Relaxed crystal structures

Cu2Mg2O3 (P4/mmm), relaxed in r2SCAN:
{"group": "P4/mmm", "cell": {"a": 2.929, "c": 8.622}, "sites": [["Cu", "1a", 0, 0, 0], ["Cu", "1b", 0, 0, 0.5], ["Mg", "2h", 0.5, 0.5, 0.2419], ["O", "1c", 0.5, 0.5, 0], ["O", "2g", 0, 0, 0.2801]]}

Cu2Mg2O3 (I41/amd), relaxed in r2SCAN:
{"group": "I4_1/amd", "origin": 2, "cell": {"a": 5.945, "c": 10.001}, "sites": [["Cu", "8c", 0, 0, 0], ["Mg", "8d", 0, 0, 0.5], ["O", "8e", 0, 0.25, 0.1056], ["O", "4b", 0, 0.25, 0.375]]}

Cu2Mg2O3 (C2/m), relaxed in r2SCAN:
{"group": "C2/m", "cell": {"a": 15.619, "b": 3.015, "c": 8.952, "beta": 120.75}, "sites": [["O", "4i", 0.3881, 0, 0.7511], ["O", "4i", 0.3386, 0, 0.0115], ["O", "4i", 0.3098, 0, 0.2919], ["Mg", "4i", 0.8366, 0, 0.8254], ["Mg", "4i", 0.8232, 0, 0.1658], ["Cu", "4i", 0.3525, 0, 0.5224], ["Cu", "4i", 0.4773, 0, 0.138]]}

Cu2Mg2O3 (P222), relaxed in r2SCAN:
{"group": "P222", "cell": {"a": 4.172, "b": 4.191, "c": 47.83}, "sites": [["Cu", "2q", 0, 0, 0.263], ["Cu", "4u", 0.2492, 0.2482, 0.6597], ["Cu", "4u", 0.2498, 0.249, 0.3862], ["Cu", "4u", 0.25, 0.25, 0.4772], ["Cu", "4u", 0.2501, 0.25, 0.5683], ["Cu", "4u", 0.3017, 0.2594, 0.2975], ["Mg", "1a", 0, 0, 0], ["Mg", "1e", 0.5, 0.5, 0], ["Mg", "2q", 0, 0, 0.0882], ["Mg", "2q", 0, 0, 0.1761], ["Mg", "2r", 0.5, 0, 0.0441], ["Mg", "2r", 0.5, 0, 0.1324], ["Mg", "2r", 0.5, 0, 0.2233], ["Mg", "2s", 0, 0.5, 0.0441], ["Mg", "2s", 0, 0.5, 0.1322], ["Mg", "2s", 0, 0.5, 0.2192], ["Mg", "2t", 0.5, 0.5, 0.0882], ["Mg", "2t", 0.5, 0.5, 0.1767], ["O", "1b", 0.5, 0, 0], ["O", "1c", 0, 0.5, 0], ["O", "1g", 0, 0.5, 0.5], ["O", "2q", 0, 0, 0.0441], ["O", "2q", 0, 0, 0.1323], ["O", "2q", 0, 0, 0.2211], ["O", "2r", 0.5, 0, 0.0882], ["O", "2r", 0.5, 0, 0.1766], ["O", "2r", 0.5, 0, 0.2706], ["O", "2r", 0.5, 0, 0.3634], ["O", "2r", 0.5, 0, 0.4545], ["O", "2s", 0, 0.5, 0.0882], ["O", "2s", 0, 0.5, 0.1763], ["O", "2s", 0, 0.5, 0.3176], ["O", "2s", 0, 0.5, 0.4089], ["O", "2t", 0.5, 0.5, 0.0441], ["O", "2t", 0.5, 0.5, 0.1323], ["O", "2t", 0.5, 0.5, 0.22]]}

Cu2Mg2O3 (P222), no spin, relaxed in r2SCAN:
{"group": "P222", "cell": {"a": 4.172, "b": 4.191, "c": 47.83}, "sites": [["Cu", "2q", 0, 0, 0.263], ["Cu", "4u", 0.2492, 0.2482, 0.3403], ["Cu", "4u", 0.2498, 0.249, 0.6138], ["Cu", "4u", 0.2501, 0.25, 0.4317], ["Cu", "4u", 0.25, 0.25, 0.5228], ["Cu", "4u", 0.3017, 0.2593, 0.7025], ["Mg", "1a", 0, 0, 0], ["Mg", "1e", 0.5, 0.5, 0], ["Mg", "2q", 0, 0, 0.0882], ["Mg", "2q", 0, 0, 0.1761], ["Mg", "2r", 0.5, 0, 0.0441], ["Mg", "2r", 0.5, 0, 0.1324], ["Mg", "2r", 0.5, 0, 0.2233], ["Mg", "2s", 0, 0.5, 0.0441], ["Mg", "2s", 0, 0.5, 0.1322], ["Mg", "2s", 0, 0.5, 0.2192], ["Mg", "2t", 0.5, 0.5, 0.0882], ["Mg", "2t", 0.5, 0.5, 0.1767], ["O", "1b", 0.5, 0, 0], ["O", "1c", 0, 0.5, 0], ["O", "1g", 0, 0.5, 0.5], ["O", "2q", 0, 0, 0.0441], ["O", "2q", 0, 0, 0.1323], ["O", "2q", 0, 0, 0.2211], ["O", "2r", 0.5, 0, 0.0882], ["O", "2r", 0.5, 0, 0.1766], ["O", "2r", 0.5, 0, 0.2706], ["O", "2r", 0.5, 0, 0.3634], ["O", "2r", 0.5, 0, 0.4545], ["O", "2s", 0, 0.5, 0.0882], ["O", "2s", 0, 0.5, 0.1763], ["O", "2s", 0, 0.5, 0.3176], ["O", "2s", 0, 0.5, 0.4089], ["O", "2t", 0.5, 0.5, 0.0441], ["O", "2t", 0.5, 0.5, 0.1323], ["O", "2t", 0.5, 0.5, 0.22]]}

Cu2Mg2O3 (Pmm2), relaxed in r2SCAN:
{"group": "Pmm2", "cell": {"a": 2.946, "b": 2.944, "c": 89.871}, "sites": [["O", "1a", 0, 0, 0], ["Mg", "1d", 0.5, 0.5, -0.0007], ["Mg", "1a", 0, 0, 0.0233], ["O", "1d", 0.5, 0.5, 0.0233], ["O", "1a", 0, 0, 0.0469], ["Mg", "1d", 0.5, 0.5, 0.0468], ["Mg", "1a", 0, 0, 0.0703], ["O", "1d", 0.5, 0.5, 0.0704], ["O", "1a", 0, 0, 0.094], ["Mg", "1d", 0.5, 0.5, 0.0939], ["Mg", "1a", 0, 0, 0.1174], ["O", "1d", 0.5, 0.5, 0.1175], ["O", "1a", 0, 0, 0.141], ["Mg", "1d", 0.5, 0.5, 0.1409], ["Mg", "1a", 0, 0, 0.1645], ["O", "1d", 0.5, 0.5, 0.1646], ["O", "1a", 0, 0, 0.1881], ["Mg", "1d", 0.5, 0.5, 0.188], ["Mg", "1a", 0, 0, 0.2115], ["O", "1d", 0.5, 0.5, 0.2116], ["O", "1a", 0, 0, 0.2351], ["Mg", "1d", 0.5, 0.5, 0.2351], ["Mg", "1a", 0, 0, 0.2586], ["O", "1d", 0.5, 0.5, 0.2587], ["O", "1a", 0, 0, 0.2822], ["Mg", "1d", 0.5, 0.5, 0.2821], ["Mg", "1a", 0, 0, 0.3057], ["O", "1d", 0.5, 0.5, 0.3057], ["O", "1a", 0, 0, 0.3293], ["Mg", "1d", 0.5, 0.5, 0.3292], ["Mg", "1a", 0, 0, 0.3527], ["O", "1d", 0.5, 0.5, 0.3528], ["O", "1a", 0, 0, 0.3763], ["Mg", "1d", 0.5, 0.5, 0.3763], ["Mg", "1a", 0, 0, 0.3998], ["O", "1d", 0.5, 0.5, 0.3999], ["O", "1a", 0, 0, 0.4234], ["Mg", "1d", 0.5, 0.5, 0.4233], ["Mg", "1a", 0, 0, 0.4469], ["O", "1d", 0.5, 0.5, 0.4469], ["O", "1a", 0, 0, 0.4705], ["Mg", "1d", 0.5, 0.5, 0.4703], ["Mg", "1a", 0, 0, 0.4943], ["O", "1d", 0.5, 0.5, 0.4938], ["Cu", "1d", 0.5, 0.5, 0.5168], ["O", "1b", 0, 0.5, 0.5308], ["Cu", "1a", 0, 0, 0.5448], ["O", "1b", 0, 0.5, 0.5589], ["Cu", "1d", 0.5, 0.5, 0.5731], ["O", "1b", 0, 0.5, 0.5872], ["Cu", "1a", 0, 0, 0.6013], ["O", "1b", 0, 0.5, 0.6155], ["Cu", "1d", 0.5, 0.5, 0.6296], ["O", "1b", 0, 0.5, 0.6438], ["Cu", "1a", 0, 0, 0.6579], ["O", "1b", 0, 0.5, 0.6721], ["Cu", "1d", 0.5, 0.5, 0.6862], ["O", "1b", 0, 0.5, 0.7003], ["Cu", "1a", 0, 0, 0.7145], ["O", "1b", 0, 0.5, 0.7286], ["Cu", "1d", 0.5, 0.5, 0.7428], ["O", "1b", 0, 0.5, 0.7569], ["Cu", "1a", 0, 0, 0.7711], ["O", "1b", 0, 0.5, 0.7852], ["Cu", "1d", 0.5, 0.5, 0.7993], ["O", "1b", 0, 0.5, 0.8131], ["Cu", "1a", 0, 0, 0.8276], ["Cu", "1d", 0.5, 0.5, 0.8432], ["Cu", "1a", 0, 0, 0.8576], ["Cu", "1d", 0.5, 0.5, 0.8728], ["Cu", "1a", 0, 0, 0.8875], ["Cu", "1d", 0.5, 0.5, 0.9025], ["Cu", "1a", 0, 0, 0.9172], ["Cu", "1d", 0.5, 0.5, 0.9321], ["Cu", "1a", 0, 0, 0.947], ["Cu", "1d", 0.5, 0.5, 0.9618], ["Cu", "1a", 0, 0, 0.9761]]}

Cu2Mg2O3 (Pm), relaxed in r2SCAN:
{"group": "Pm", "cell": {"a": 2.954, "b": 2.942, "c": 89.11, "beta": 90.74}, "sites": [["Cu", "1a", 0, 0, 0], ["Cu", "1a", 0.0115, 0, 0.0293], ["Cu", "1a", 0.0232, 0, 0.0592], ["Cu", "1a", 0.0349, 0, 0.089], ["Cu", "1a", 0.0465, 0, 0.119], ["Cu", "1a", 0.0588, 0, 0.1491], ["Cu", "1a", 0.1664, 0, 0.206], ["Cu", "1a", 0.3274, 0, 0.2628], ["Cu", "1a", 0.4885, 0, 0.3195], ["Cu", "1a", 0.6499, 0, 0.3763], ["Cu", "1a", 0.6625, 0, 0.4331], ["Cu", "1b", 0.0689, 0.5, 0.3479], ["Cu", "1b", 0.1935, 0.5, 0.4048], ["Cu", "1b", 0.4918, 0.5, 0.9791], ["Cu", "1b", 0.5057, 0.5, 0.0146], ["Cu", "1b", 0.5174, 0.5, 0.0444], ["Cu", "1b", 0.529, 0.5, 0.0741], ["Cu", "1b", 0.5407, 0.5, 0.1039], ["Cu", "1b", 0.5522, 0.5, 0.1335], ["Cu", "1b", 0.6077, 0.5, 0.1776], ["Cu", "1b", 0.7469, 0.5, 0.2344], ["Cu", "1b", 0.9079, 0.5, 0.2912], ["Mg", "1a", 0.7959, 0, 0.4796], ["Mg", "1a", 0.8147, 0, 0.5271], ["Mg", "1a", 0.8333, 0, 0.5745], ["Mg", "1a", 0.8519, 0, 0.622], ["Mg", "1a", 0.8705, 0, 0.6694], ["Mg", "1a", 0.8891, 0, 0.7169], ["Mg", "1a", 0.9077, 0, 0.7643], ["Mg", "1a", 0.9263, 0, 0.8118], ["Mg", "1a", 0.9449, 0, 0.8592], ["Mg", "1a", 0.9635, 0, 0.9067], ["Mg", "1a", 0.9821, 0, 0.9543], ["Mg", "1b", 0.2843, 0.5, 0.4556], ["Mg", "1b", 0.3054, 0.5, 0.5033], ["Mg", "1b", 0.324, 0.5, 0.5508], ["Mg", "1b", 0.3426, 0.5, 0.5982], ["Mg", "1b", 0.3612, 0.5, 0.6457], ["Mg", "1b", 0.3798, 0.5, 0.6931], ["Mg", "1b", 0.3984, 0.5, 0.7406], ["Mg", "1b", 0.417, 0.5, 0.7881], ["Mg", "1b", 0.4356, 0.5, 0.8355], ["Mg", "1b", 0.4542, 0.5, 0.883], ["Mg", "1b", 0.4728, 0.5, 0.9304], ["O", "1a", 0.1433, 0, 0.3621], ["O", "1a", 0.1566, 0, 0.3904], ["O", "1a", 0.1977, 0, 0.4191], ["O", "1a", 0.5637, 0, 0.1636], ["O", "1a", 0.6598, 0, 0.1919], ["O", "1a", 0.6728, 0, 0.2202], ["O", "1a", 0.7921, 0, 0.4558], ["O", "1a", 0.8053, 0, 0.5031], ["O", "1a", 0.821, 0, 0.2486], ["O", "1a", 0.8239, 0, 0.5506], ["O", "1a", 0.8339, 0, 0.277], ["O", "1a", 0.8426, 0, 0.598], ["O", "1a", 0.8611, 0, 0.6455], ["O", "1a", 0.8797, 0, 0.6929], ["O", "1a", 0.8983, 0, 0.7404], ["O", "1a", 0.9169, 0, 0.7878], ["O", "1a", 0.9355, 0, 0.8353], ["O", "1a", 0.9541, 0, 0.8827], ["O", "1a", 0.9727, 0, 0.9302], ["O", "1a", 0.982, 0, 0.3054], ["O", "1a", 0.9916, 0, 0.9783], ["O", "1a", 0.9949, 0, 0.3337], ["O", "1b", 0.2961, 0.5, 0.4793], ["O", "1b", 0.3146, 0.5, 0.5268], ["O", "1b", 0.3332, 0.5, 0.5743], ["O", "1b", 0.3518, 0.5, 0.6217], ["O", "1b", 0.3704, 0.5, 0.6692], ["O", "1b", 0.389, 0.5, 0.7166], ["O", "1b", 0.4076, 0.5, 0.7641], ["O", "1b", 0.4262, 0.5, 0.8116], ["O", "1b", 0.4448, 0.5, 0.859], ["O", "1b", 0.4634, 0.5, 0.9065], ["O", "1b", 0.482, 0.5, 0.9539]]}

Cu2Mg2O3 (Cmm2), relaxed in r2SCAN:
{"group": "Cmm2", "cell": {"a": 5.895, "b": 5.905, "c": 88.672}, "sites": [["Cu", "2a", 0, 0, 0], ["Cu", "2a", 0, 0, 0.0503], ["Cu", "2a", 0, 0, 0.1077], ["Cu", "2a", 0, 0, 0.165], ["Cu", "2a", 0, 0, 0.2222], ["Cu", "2a", 0, 0, 0.2732], ["Cu", "2a", 0, 0, 0.3096], ["Cu", "2a", 0, 0, 0.3394], ["Cu", "2a", 0, 0, 0.3693], ["Cu", "2a", 0, 0, 0.3993], ["Cu", "2a", 0, 0, 0.4286], ["Cu", "2b", 0, 0.5, 0.0001], ["Cu", "2b", 0, 0.5, 0.0505], ["Cu", "2b", 0, 0.5, 0.1077], ["Cu", "2b", 0, 0.5, 0.165], ["Cu", "2b", 0, 0.5, 0.2223], ["Cu", "2b", 0, 0.5, 0.2792], ["Cu", "2b", 0, 0.5, 0.3094], ["Cu", "2b", 0, 0.5, 0.3394], ["Cu", "2b", 0, 0.5, 0.3693], ["Cu", "2b", 0, 0.5, 0.3993], ["Cu", "2b", 0, 0.5, 0.4286], ["Cu", "4c", 0.25, 0.25, 0.0222], ["Cu", "4c", 0.25, 0.25, 0.079], ["Cu", "4c", 0.25, 0.25, 0.1363], ["Cu", "4c", 0.25, 0.25, 0.1936], ["Cu", "4c", 0.25, 0.25, 0.2503], ["Cu", "4c", 0.25, 0.25, 0.2948], ["Cu", "4c", 0.25, 0.25, 0.3242], ["Cu", "4c", 0.25, 0.25, 0.3542], ["Cu", "4c", 0.25, 0.25, 0.3841], ["Cu", "4c", 0.25, 0.25, 0.4139], ["Cu", "4c", 0.25, 0.25, 0.4498], ["Mg", "2a", 0, 0, 0.4746], ["Mg", "2a", 0, 0, 0.5224], ["Mg", "2a", 0, 0, 0.5701], ["Mg", "2a", 0, 0, 0.6177], ["Mg", "2a", 0, 0, 0.6654], ["Mg", "2a", 0, 0, 0.713], ["Mg", "2a", 0, 0, 0.7607], ["Mg", "2a", 0, 0, 0.8083], ["Mg", "2a", 0, 0, 0.8559], ["Mg", "2a", 0, 0, 0.9036], ["Mg", "2a", 0, 0, 0.9512], ["Mg", "2b", 0, 0.5, 0.4746], ["Mg", "2b", 0, 0.5, 0.5224], ["Mg", "2b", 0, 0.5, 0.5701], ["Mg", "2b", 0, 0.5, 0.6177], ["Mg", "2b", 0, 0.5, 0.6654], ["Mg", "2b", 0, 0.5, 0.713], ["Mg", "2b", 0, 0.5, 0.7607], ["Mg", "2b", 0, 0.5, 0.8083], ["Mg", "2b", 0, 0.5, 0.8559], ["Mg", "2b", 0, 0.5, 0.9036], ["Mg", "2b", 0, 0.5, 0.9512], ["Mg", "4c", 0.25, 0.25, 0.4986], ["Mg", "4c", 0.25, 0.25, 0.5463], ["Mg", "4c", 0.25, 0.25, 0.5939], ["Mg", "4c", 0.25, 0.25, 0.6415], ["Mg", "4c", 0.25, 0.25, 0.6892], ["Mg", "4c", 0.25, 0.25, 0.7368], ["Mg", "4c", 0.25, 0.25, 0.7845], ["Mg", "4c", 0.25, 0.25, 0.8321], ["Mg", "4c", 0.25, 0.25, 0.8798], ["Mg", "4c", 0.25, 0.25, 0.9274], ["Mg", "4c", 0.25, 0.25, 0.9752], ["O", "2a", 0, 0, 0.4504], ["O", "2a", 0, 0, 0.4986], ["O", "2a", 0, 0, 0.5463], ["O", "2a", 0, 0, 0.5939], ["O", "2a", 0, 0, 0.6415], ["O", "2a", 0, 0, 0.6892], ["O", "2a", 0, 0, 0.7368], ["O", "2a", 0, 0, 0.7845], ["O", "2a", 0, 0, 0.8321], ["O", "2a", 0, 0, 0.8798], ["O", "2a", 0, 0, 0.9274], ["O", "2a", 0, 0, 0.975], ["O", "2b", 0, 0.5, 0.4504], ["O", "2b", 0, 0.5, 0.4986], ["O", "2b", 0, 0.5, 0.5463], ["O", "2b", 0, 0.5, 0.5939], ["O", "2b", 0, 0.5, 0.6415], ["O", "2b", 0, 0.5, 0.6892], ["O", "2b", 0, 0.5, 0.7368], ["O", "2b", 0, 0.5, 0.7845], ["O", "2b", 0, 0.5, 0.8321], ["O", "2b", 0, 0.5, 0.8798], ["O", "2b", 0, 0.5, 0.9274], ["O", "2b", 0, 0.5, 0.975], ["O", "4c", 0.25, 0.25, 0.0002], ["O", "4c", 0.25, 0.25, 0.2718], ["O", "4c", 0.25, 0.25, 0.4748], ["O", "4c", 0.25, 0.25, 0.5224], ["O", "4c", 0.25, 0.25, 0.5701], ["O", "4c", 0.25, 0.25, 0.6177], ["O", "4c", 0.25, 0.25, 0.6654], ["O", "4c", 0.25, 0.25, 0.713], ["O", "4c", 0.25, 0.25, 0.7606], ["O", "4c", 0.25, 0.25, 0.8083], ["O", "4c", 0.25, 0.25, 0.8559], ["O", "4c", 0.25, 0.25, 0.9036], ["O", "4c", 0.25, 0.25, 0.9512], ["O", "4d", 0.2493, 0, 0.2079], ["O", "4d", 0.2491, 0, 0.2366], ["O", "4d", 0.2498, 0, 0.0934], ["O", "4d", 0.2501, 0, 0.122], ["O", "4d", 0.2499, 0, 0.1506], ["O", "4d", 0.2501, 0, 0.1793], ["O", "4d", 0.2515, 0, 0.0361], ["O", "4d", 0.2507, 0, 0.0647]]}

Cu2Mg2O3 (P2), relaxed in r2SCAN:
{"group": "P2", "cell": {"a": 4.196, "b": 4.196, "c": 46.237, "beta": 89.07}, "sites": [["O", "1a", 0, 0, 0], ["O", "2e", 0.4917, 0.4999, 0.0468], ["O", "2e", -0.0168, -0.0002, 0.0938], ["O", "2e", 0.4792, 0.4955, 0.1403], ["O", "2e", -0.0319, -0.0017, 0.1879], ["Cu", "2e", 0.2459, 0.2501, 0.0234], ["Cu", "2e", 0.7457, 0.7499, 0.0234], ["Cu", "2e", 0.2382, 0.7491, 0.0704], ["Cu", "2e", 0.7369, 0.2505, 0.0704], ["Cu", "2e", 0.2323, 0.2503, 0.1168], ["Cu", "2e", 0.7286, 0.7467, 0.1168], ["Cu", "2e", 0.2396, 0.7304, 0.1673], ["Cu", "2e", 0.7195, 0.2509, 0.1653], ["Cu", "2e", 0.2887, 0.2727, 0.2049], ["Cu", "2e", 0.6907, 0.6746, 0.2049], ["O", "2e", 0.2958, 0.1543, 0.2484], ["O", "2e", 0.8012, 0.6598, 0.2484], ["Cu", "2e", 0.2968, 0.659, 0.2474], ["Mg", "2e", 0.7958, 0.1596, 0.2497], ["Mg", "2e", 0.2869, 0.1607, 0.2949], ["Mg", "2e", 0.7866, 0.6603, 0.2949], ["O", "2e", 0.2864, 0.6607, 0.296], ["O", "2e", 0.787, 0.1604, 0.2943], ["O", "2e", 0.2786, 0.1606, 0.3406], ["O", "2e", 0.7785, 0.6605, 0.3406], ["Mg", "2e", 0.2784, 0.6606, 0.3407], ["Mg", "2e", 0.7786, 0.1605, 0.3406], ["Mg", "2e", 0.2704, 0.1606, 0.3862], ["Mg", "2e", 0.7703, 0.6606, 0.3862], ["O", "2e", 0.2703, 0.6606, 0.3862], ["O", "2e", 0.7704, 0.1606, 0.3861], ["O", "2e", 0.2622, 0.1606, 0.4317], ["O", "2e", 0.7622, 0.6606, 0.4317], ["Mg", "2e", 0.2622, 0.6606, 0.4317], ["Mg", "2e", 0.7622, 0.1606, 0.4317], ["Mg", "2e", 0.2541, 0.1607, 0.4772], ["Mg", "2e", 0.7541, 0.6607, 0.4772], ["O", "2e", 0.2541, 0.6607, 0.4772], ["O", "2e", 0.7541, 0.1607, 0.4772]]}

Cu2Mg2O3 (P-4m2), relaxed in r2SCAN:
{"group": "P-4m2", "cell": {"a": 2.948, "c": 88.433}, "sites": [["O", "1a", 0, 0, 0], ["O", "2e", 0, 0, 0.0287], ["O", "2e", 0, 0, 0.0575], ["O", "2e", 0, 0, 0.0862], ["Cu", "2g", 0, 0.5, 0.0144], ["Cu", "2g", 0, 0.5, 0.9569], ["Cu", "2g", 0, 0.5, 0.0718], ["Cu", "2g", 0, 0.5, 0.8998], ["O", "2g", 0, 0.5, 0.8778], ["Cu", "2g", 0, 0.5, 0.1223], ["O", "2g", 0, 0.5, 0.1475], ["Mg", "2g", 0, 0.5, 0.8527], ["Mg", "2g", 0, 0.5, 0.1714], ["O", "2g", 0, 0.5, 0.8287], ["O", "2g", 0, 0.5, 0.1953], ["Mg", "2g", 0, 0.5, 0.8048], ["Mg", "2g", 0, 0.5, 0.2191], ["O", "2g", 0, 0.5, 0.7808], ["O", "2g", 0, 0.5, 0.2431], ["Mg", "2g", 0, 0.5, 0.757], ["Mg", "2g", 0, 0.5, 0.2669], ["O", "2g", 0, 0.5, 0.733], ["O", "2g", 0, 0.5, 0.2909], ["Mg", "2g", 0, 0.5, 0.7092], ["Mg", "2g", 0, 0.5, 0.3147], ["O", "2g", 0, 0.5, 0.6852], ["O", "2g", 0, 0.5, 0.3386], ["Mg", "2g", 0, 0.5, 0.6614], ["Mg", "2g", 0, 0.5, 0.3625], ["O", "2g", 0, 0.5, 0.6374], ["O", "2g", 0, 0.5, 0.3864], ["Mg", "2g", 0, 0.5, 0.6134], ["O", "2g", 0, 0.5, 0.5891], ["Cu", "2g", 0, 0.5, 0.4115], ["Cu", "2g", 0, 0.5, 0.5672], ["Cu", "2g", 0, 0.5, 0.4476], ["Cu", "2g", 0, 0.5, 0.5378], ["Cu", "2g", 0, 0.5, 0.4776], ["Cu", "2g", 0, 0.5, 0.5076]]}
